Relaxed structures from a DFT study of these cases:
- Fe (Im-3m)
- pseudomorphic Fe on V(110)

They can include metastable forms and reference structures, such as a clean host or a free molecule. Learned potentials proposed many of the starting structures, and made any amorphous part.

Whole layers (FeV8, net moment 1.5 μB), relaxed in PBEsol with the first 2 atoms held:
9
Lattice="2.5623 0 0 1.7082 2.4158 0 0 0 36.4963" pbc="T T F"
V 0 0 1.989
V 0.854 1.208 4.081
V 1.708 2.415 6.152
V 0.855 1.208 8.242
V 0.002 0 10.336
V 0.857 1.208 12.438
V 0.003 0.001 14.507
V 0.857 1.209 16.609
Fe 0.003 0.001 18.431

Whole layers (FeV8, net moment 1.6 μB), relaxed in rev-vdW-DF2 with the first 2 atoms held:
9
Lattice="2.5773 0 0 1.7182 2.4299 0 0 0 36.7099" pbc="T T F"
V 0 0 2.001
V 0.859 1.215 4.105
V 1.72 2.43 6.188
V 0.863 1.215 8.289
V 0.005 0.001 10.395
V 0.865 1.216 12.51
V 0.008 0.002 14.59
V 0.87 1.215 16.7
Fe 1.729 2.429 18.552

Whole layers (FeV8, net moment 1.7 μB), relaxed in RPBE with the first 2 atoms held:
9
Lattice="2.6165 0 0 1.7443 2.4669 0 0 0 37.2685" pbc="T T F"
V 0 0 2.031
V 0.872 1.233 4.167
V 2.616 0 6.281
V 3.488 1.233 8.417
V 4.359 2.466 10.554
V 3.486 1.232 12.701
V 4.358 2.465 14.816
V 3.486 1.231 16.948
Fe 4.358 2.464 18.851

Whole layers (FeV8, net moment 0.4 μB), relaxed in r2SCAN+rVV10 with the first 2 atoms held:
9
Lattice="2.5766 0 0 1.7177 2.4292 0 0 0 36.7" pbc="T T F"
V 0 0 2
V 0.859 1.215 4.104
V 0.001 0 6.198
V 0.861 1.215 8.3
V 0.003 0 10.406
V 0.862 1.216 12.518
V 0.003 0.001 14.604
V 0.861 1.215 16.693
Fe 0.002 0.001 18.643

Whole layers (Fe2V8, net moment 5.5 μB), relaxed in r2SCAN+rVV10 with the first 2 atoms held:
10
Lattice="2.5766 0 0 1.7177 2.4292 0 0 0 36.7" pbc="T T F"
V 0 0 2
V 0.859 1.215 4.104
V 2.576 0 6.2
V 3.433 1.214 8.304
V 4.29 2.426 10.413
V 3.43 1.21 12.518
V 4.288 2.425 14.624
V 3.43 1.211 16.694
Fe 4.288 2.425 18.703
Fe 3.429 1.21 20.583

Whole layers (Fe2V8, net moment 4.2 μB), relaxed in PBEsol with the first 2 atoms held:
10
Lattice="2.5623 0 0 1.7082 2.4158 0 0 0 36.4963" pbc="T T F"
V 0 0 1.989
V 0.854 1.208 4.081
V 2.563 0.001 6.152
V 3.417 1.211 8.243
V 2.564 0.005 10.334
V 3.419 1.214 12.433
V 2.565 0.007 14.518
V 3.42 1.215 16.582
Fe 2.567 0.006 18.514
Fe 0.859 1.214 20.35

Whole layers (Fe2V8, net moment 4.3 μB), relaxed in rev-vdW-DF2 with the first 2 atoms held:
10
Lattice="2.5773 0 0 1.7182 2.4299 0 0 0 36.7099" pbc="T T F"
V 0 0 2
V 0.859 1.215 4.105
V 2.577 0.002 6.189
V 3.436 1.219 8.292
V 2.577 0.007 10.396
V 3.437 1.224 12.507
V 2.578 0.01 14.604
V 3.437 1.225 16.679
Fe 2.578 0.01 18.632
Fe 3.437 1.225 20.496

Whole layers (Fe2V8, net moment 4.4 μB), relaxed in RPBE with the first 2 atoms held:
10
Lattice="2.6165 0 0 1.7443 2.4669 0 0 0 37.2685" pbc="T T F"
V 0 0 2.031
V 0.872 1.233 4.167
V 2.616 0 6.281
V 3.486 1.234 8.419
V 2.612 0.001 10.555
V 3.483 1.235 12.696
V 2.61 0.001 14.83
V 3.482 1.235 16.93
Fe 2.61 0.002 18.93
Fe 3.482 1.235 20.832

Whole layers (Fe3V8, net moment 5.8 μB), relaxed in r2SCAN+rVV10 with the first 2 atoms held:
11
Lattice="2.5766 0 0 1.7177 2.4292 0 0 0 36.7" pbc="T T F"
V 0 0 2
V 0.859 1.215 4.104
V 0 0 6.198
V 3.434 1.217 8.3
V 2.574 0.004 10.406
V 3.433 1.221 12.514
V 2.574 0.007 14.607
V 3.433 1.222 16.689
Fe 2.575 0.008 18.685
Fe 3.435 1.223 20.63
Fe 2.576 0.008 22.522

Whole layers (Fe3V8, net moment 6.5 μB), relaxed in PBEsol with the first 2 atoms held:
11
Lattice="2.5623 0 0 1.7082 2.4158 0 0 0 36.4963" pbc="T T F"
V 0 0 1.989
V 0.854 1.208 4.081
V 4.264 2.413 6.154
V 3.407 1.201 8.246
V 4.258 2.404 10.339
V 3.402 1.19 12.44
V 4.255 2.395 14.519
V 3.4 1.185 16.592
Fe 1.694 2.391 18.504
Fe 0.84 1.183 20.395
Fe 1.695 2.39 22.249

Whole layers (Fe3V8, net moment 6.7 μB), relaxed in rev-vdW-DF2 with the first 2 atoms held:
11
Lattice="2.5773 0 0 1.7182 2.4299 0 0 0 36.7099" pbc="T T F"
V 0 0 2
V 0.859 1.215 4.105
V 2.576 0.002 6.19
V 3.435 1.221 8.291
V 2.58 0.015 10.396
V 3.445 1.239 12.509
V 2.59 0.031 14.599
V 3.449 1.25 16.685
Fe 2.589 0.038 18.621
Fe 3.447 1.253 20.539
Fe 2.587 0.039 22.422

Whole layers (Fe3V8, net moment 6.9 μB), relaxed in RPBE with the first 2 atoms held:
11
Lattice="2.6165 0 0 1.7443 2.4669 0 0 0 37.2685" pbc="T T F"
V 0 0 2.031
V 0.872 1.233 4.167
V 1.743 2.464 6.281
V 0.867 1.226 8.418
V 1.736 2.454 10.554
V 0.86 1.217 12.698
V 4.347 2.448 14.823
V 3.474 1.214 16.935
Fe 1.73 2.447 18.918
Fe 3.474 1.214 20.884
Fe 4.347 2.448 22.8

Whole layers (FeV8, net moment 1.2 μB), relaxed in r2SCAN+rVV10 with the first 2 atoms held:
9
Lattice="2.5766 0 0 1.7177 2.4292 0 0 0 36.7" pbc="T T F"
V 0 0 2
V 0.859 1.215 4.104
V 1.719 2.429 6.197
V 0.861 1.213 8.301
V 1.72 2.427 10.409
V 0.861 1.212 12.514
V 1.719 2.427 14.579
Fe 0.86 1.213 16.594
V 1.719 2.428 18.539

Whole layers (FeV8, net moment 0.9 μB), relaxed in PBEsol with the first 2 atoms held:
9
Lattice="2.5623 0 0 1.7082 2.4158 0 0 0 36.4963" pbc="T T F"
V 0 0 1.989
V 0.854 1.208 4.081
V 1.706 2.411 6.152
V 0.854 1.203 8.244
V 1.71 2.412 10.341
V 0.855 1.202 12.426
V 1.705 2.404 14.493
Fe 0.849 1.196 16.416
V 1.703 2.402 18.259

Whole layers (FeV8, net moment 1 μB), relaxed in rev-vdW-DF2 with the first 2 atoms held:
9
Lattice="2.5773 0 0 1.7182 2.4299 0 0 0 36.7099" pbc="T T F"
V 0 0 2.001
V 0.859 1.215 4.105
V 0 0 6.189
V 0.859 1.215 8.292
V 2.578 0.001 10.4
V 3.436 1.216 12.498
V 2.577 0.001 14.575
Fe 3.436 1.216 16.519
V 2.577 0.001 18.386

Whole layers (FeV8, net moment 0.9 μB), relaxed in RPBE with the first 2 atoms held:
9
Lattice="2.6165 0 0 1.7443 2.4669 0 0 0 37.2685" pbc="T T F"
V 0 0 2.031
V 0.872 1.233 4.167
V 1.744 2.466 6.281
V 3.487 1.232 8.419
V 4.357 2.464 10.561
V 3.485 1.23 12.696
V 4.357 2.463 14.796
Fe 3.485 1.23 16.791
V 4.358 2.463 18.701
